Relaxed surfaces of Cd3BeTe4 (I-42m)

Miller indices refer to the conventional cell with roughly a = 6.1 Å, c = 12.2 Å. A slab's termination, or an adsorbate's site, needn't be the most stable one. Unless it was free, the lattice is the bulk crystal's, which may come from another functional.

A (102) slab (5 Be, 15 Cd and 20 Te atoms), relaxed in r2SCAN+D3(BJ):
40
Lattice="6.2998 0 0 0 17.7412 0 0 0 23.6671" pbc="T T F"
Te 4.743 8.883 6.979
Te 4.672 13.574 7.195
Te 4.56 17.458 7.196
Te 5.051 4.361 7.414
Cd 3.495 2.147 7.946
Cd 3.49 6.595 7.928
Cd 3.505 11.177 7.881
Be 3.499 15.487 7.98
Cd 6.074 8.853 9.453
Te 1.641 15.508 9.458
Cd 6.143 17.694 9.507
Te 1.312 2.363 9.624
Be 6.202 4.386 9.555
Te 1.271 6.441 9.601
Cd 6.163 13.282 9.576
Te 1.565 11.024 9.838
Te 4.819 4.41 11.631
Cd 3.076 2.159 11.834
Cd 3.039 6.598 11.78
Te 4.462 9.029 11.796
Be 3.002 11.03 11.834
Te 4.462 13.031 11.871
Cd 3.039 15.462 11.887
Te 4.819 17.65 12.036
Te 1.565 11.036 13.829
Te 1.312 1.956 14.043
Cd 6.163 8.778 14.091
Te 1.271 15.619 14.066
Be 6.202 17.674 14.112
Cd 6.143 4.366 14.16
Te 1.641 6.552 14.209
Cd 6.074 13.207 14.214
Cd 3.495 2.172 15.722
Be 3.499 6.573 15.687
Cd 3.49 15.465 15.739
Cd 3.505 10.883 15.786
Te 5.051 17.699 16.253
Te 4.56 4.602 16.471
Te 4.672 8.486 16.472
Te 4.743 13.177 16.688

A (110) slab (3 Be, 9 Cd and 12 Te atoms), relaxed in r2SCAN+D3(BJ) with the first 8 atoms held:
24
Lattice="7.6709 0 0 -2.4971 7.2531 0 0 0 25.7437" pbc="T T F"
Be 0 0 11.645
Te 2.323 0.8 11.645
Cd 2.587 3.627 11.645
Te 5.174 4.796 11.645
Te 6.509 0.829 13.645
Cd 3.835 0 13.872
Cd -1.249 3.627 13.872
Te 1.425 4.455 14.099
Te 2.671 1.137 6.956
Te 4.968 4.357 6.956
Be 2.917 3.391 7.734
Cd -2.139 6.998 7.704
Te 1.394 4.478 9.211
Cd 3.778 0.059 9.309
Cd 6.348 3.662 9.309
Te 6.452 0.869 9.713
Te 2.549 1.169 16.086
Te 4.899 4.462 16.086
Cd 7.598 0.052 16.175
Be 2.564 3.643 16.16
Cd -0.922 3.338 17.792
Cd 1.718 7.039 17.792
Te 1.596 4.333 18.279
Te 6.605 0.76 18.719

A (001) slab (2 Be, 6 Cd and 8 Te atoms), relaxed in r2SCAN+D3(BJ):
16
Lattice="6.2998 0 0 0 6.2998 0 0 0 26.8699" pbc="T T F"
Cd 0 3.15 8.555
Te 2.012 1.488 8.78
Te 4.288 4.812 8.78
Cd 0 0 10.269
Be 3.15 3.15 10.28
Te 4.62 1.788 11.74
Te 1.68 4.512 11.74
Cd 3.15 0 13.322
Cd 0 3.15 13.548
Te 1.47 1.362 15.13
Te 4.83 4.938 15.13
Be 0 0 16.59
Cd 3.15 3.15 16.601
Te 5.162 1.662 18.09
Te 1.138 4.638 18.09
Cd 3.15 0 18.315

A (103) slab (6 Be, 18 Cd and 24 Te atoms), relaxed in r2SCAN+D3(BJ) with the first 20 atoms held:
48
Lattice="11.7567 0 0 3.3758 12.139 0 0 0 24.8001" pbc="T T F"
Te 10.768 1.743 10.663
Te 12.456 7.813 10.663
Cd 1.629 2.816 10.897
Cd 3.317 8.886 10.897
Te 3.317 0.546 11.131
Te 5.005 6.615 11.131
Cd 5.82 1.651 11.765
Cd 7.508 7.721 11.765
Te 9.424 5.719 12.223
Te 11.112 11.789 12.223
Be 10.01 0.486 12.634
Be 11.698 6.555 12.634
Te 1.457 4.666 13.044
Te 3.145 10.735 13.044
Cd 4.132 5.39 13.502
Cd 5.82 11.459 13.502
Te 5.704 3.151 14.137
Te 7.392 9.221 14.137
Cd 8.322 4.225 14.37
Cd 10.01 10.294 14.37
Te 3.667 0.272 6.991
Te 10.153 5.105 7.484
Te 11.671 11.273 7.483
Cd 6.123 0.853 7.883
Cd 9.073 7.369 8.347
Te 2.794 3.982 8.553
Te 4.357 10.082 8.576
Cd 14.054 11.866 8.722
Cd 12.54 5.789 8.794
Be 6.353 11.416 8.971
Te 6.542 3.234 9.497
Be 4.699 4.743 9.696
Te 8.148 9.477 9.666
Cd 10.931 10.156 9.935
Cd 9.227 3.99 9.962
Te 11.979 8.162 14.51
Te 9.964 1.928 14.643
Cd 0.922 2.53 14.75
Be 4.96 1.36 15.526
Be 6.543 7.451 15.537
Cd 2.926 9.448 15.604
Te 4.28 6.996 15.799
Te 2.688 0.835 15.912
Cd 10.113 7.006 15.957
Cd 9.061 0.054 16.625
Te 7.882 5.841 16.721
Te 9.678 11.919 16.652
Te 14.234 10.726 17.929

A (103) slab (6 Be, 18 Cd and 24 Te atoms), relaxed in r2SCAN+D3(BJ):
48
Lattice="6.2998 0 0 0 22.6537 0 0 0 24.8001" pbc="T T F"
Te 4.962 13.679 6.994
Te 1.725 2.32 7.345
Te 4.628 18.144 8.244
Cd 6.213 0.631 8.261
Te 1.639 6.885 8.381
Cd 3.565 15.463 8.369
Cd 0.445 4.488 8.686
Te 1.433 10.627 9.016
Cd 6.007 12.823 9.342
Be 3.462 19.713 9.439
Be 0.392 8.587 9.515
Te 4.265 22.019 9.575
Cd 2.903 1.924 9.917
Te 1.597 15.008 10.296
Cd 6.22 17.221 10.369
Te 4.785 3.89 10.53
Cd 3.046 6.23 10.764
Te 1.552 19.611 10.843
Te 4.876 8.361 11.044
Cd 2.989 10.538 11.292
Cd 6.245 21.815 11.672
Te 4.544 12.822 11.871
Te 1.312 1.52 12.161
Be 3.011 14.707 12.239
Be 6.161 3.506 12.561
Te 4.462 16.693 12.639
Te 1.395 5.391 12.929
Cd 3.095 19.052 13.128
Cd 6.139 7.675 13.508
Te 1.726 9.852 13.757
Cd 6.196 11.983 14.036
Te 4.702 21.255 13.957
Te 1.635 14.323 14.27
Cd 3.071 0.992 14.431
Te 4.747 3.205 14.504
Cd 6.053 16.289 14.883
Te 1.115 18.848 15.225
Be 3.542 9.626 15.285
Be 0.312 21.153 15.361
Cd 2.857 5.39 15.458
Te 4.583 7.586 15.784
Cd 3.595 13.725 16.114
Cd 0.415 2.75 16.431
Te 4.789 11.328 16.419
Cd 3.064 17.582 16.539
Te 1.478 0.069 16.556
Te 4.875 15.893 17.455
Te 1.812 4.534 17.806

A (110) slab (5 Be, 15 Cd and 20 Te atoms), relaxed in r2SCAN+D3(BJ) with the first 16 atoms held:
40
Lattice="7.6709 0 0 -2.4971 7.2531 0 0 0 34.653" pbc="T T F"
Te 6.509 0.829 13.645
Cd 3.835 0 13.872
Cd -1.249 3.627 13.872
Te 1.425 4.455 14.099
Cd 0 0 16.099
Te 2.587 1.169 16.099
Be 2.587 3.627 16.099
Te 4.91 4.426 16.099
Te 1.425 4.455 18.1
Cd 3.835 0 18.327
Cd -1.249 3.627 18.327
Te 6.509 0.829 18.554
Be 0 0 20.554
Te 2.323 0.8 20.554
Cd 2.587 3.627 20.554
Te 5.174 4.796 20.554
Te 2.687 1.125 6.934
Te 4.985 4.346 6.934
Be 2.938 3.376 7.723
Cd -2.123 6.986 7.692
Te 1.424 4.456 9.216
Cd 3.811 0.037 9.271
Cd 6.379 3.637 9.271
Te 6.475 0.853 9.711
Te 2.348 0.779 11.603
Te 5.201 4.78 11.603
Cd 2.605 3.613 11.672
Be -2.489 7.247 11.668
Te 6.521 0.82 22.577
Cd -1.229 3.629 22.761
Cd 1.343 7.234 22.761
Te 1.454 4.434 23.035
Te 2.579 1.147 25
Te 4.929 4.441 25
Cd 7.63 0.029 25.102
Be 2.597 3.62 25.093
Cd -0.89 3.316 26.703
Cd 1.749 7.015 26.703
Te 1.624 4.314 27.207
Te 6.63 0.742 27.639

A (102) slab (8 Be, 24 Cd and 32 Te atoms), relaxed in r2SCAN+D3(BJ) with the first 18 atoms held:
64
Lattice="6.2998 0 0 0 17.7412 0 0 0 30.3198" pbc="T T F"
Te 4.885 17.664 12.042
Te 1.735 11.03 13.843
Te 1.414 15.654 14.034
Te 1.414 1.931 14.069
Cd 0 4.358 14.051
Cd 0 8.793 14.051
Cd 0 13.228 14.051
Be 0 17.664 14.051
Te 1.735 6.556 14.26
Te 4.885 17.664 16.06
Cd 3.15 2.121 16.269
Te 4.564 4.547 16.251
Be 3.15 6.556 16.269
Te 4.564 8.565 16.286
Cd 3.15 10.991 16.269
Cd 3.15 15.426 16.269
Te 4.885 13.189 16.477
Te 1.735 6.556 18.278
Te 4.847 8.877 6.982
Te 4.754 13.571 7.177
Te 4.66 17.466 7.206
Te 5.158 4.361 7.405
Cd 3.606 11.17 7.888
Cd 3.595 2.155 7.966
Cd 3.6 6.592 7.95
Be 3.596 15.492 7.975
Cd 6.2 8.84 9.438
Be 0.009 4.387 9.541
Cd 6.275 13.278 9.537
Te 1.738 15.512 9.456
Cd 6.236 17.698 9.524
Te 1.413 2.363 9.649
Te 1.391 6.433 9.639
Te 1.675 11.02 9.856
Te 4.903 4.412 11.599
Cd 3.147 6.61 11.845
Te 4.588 9.023 11.784
Be 3.144 11.018 11.842
Te 4.575 13.029 11.832
Cd 3.169 2.175 11.873
Cd 3.165 15.452 11.873
Cd 0.02 4.303 18.447
Cd 0.015 8.767 18.447
Te 1.425 11.19 18.488
Be 6.294 13.202 18.477
Te 1.438 15.197 18.536
Cd 6.297 17.609 18.475
Te 1.754 2.066 18.72
Te 4.825 13.2 20.464
Te 4.541 0.045 20.681
Te 4.563 4.115 20.671
Be 3.159 2.091 20.779
Cd 3.086 6.522 20.796
Cd 3.126 10.941 20.783
Te 4.888 8.707 20.864
Cd 3.051 15.379 20.881
Be 0.446 8.728 22.345
Cd 0.445 4.323 22.354
Cd 0.456 13.049 22.431
Cd 0.45 17.627 22.369
Te 2.008 2.117 22.915
Te 1.511 6.753 23.113
Te 1.604 10.649 23.143
Te 1.697 15.342 23.338
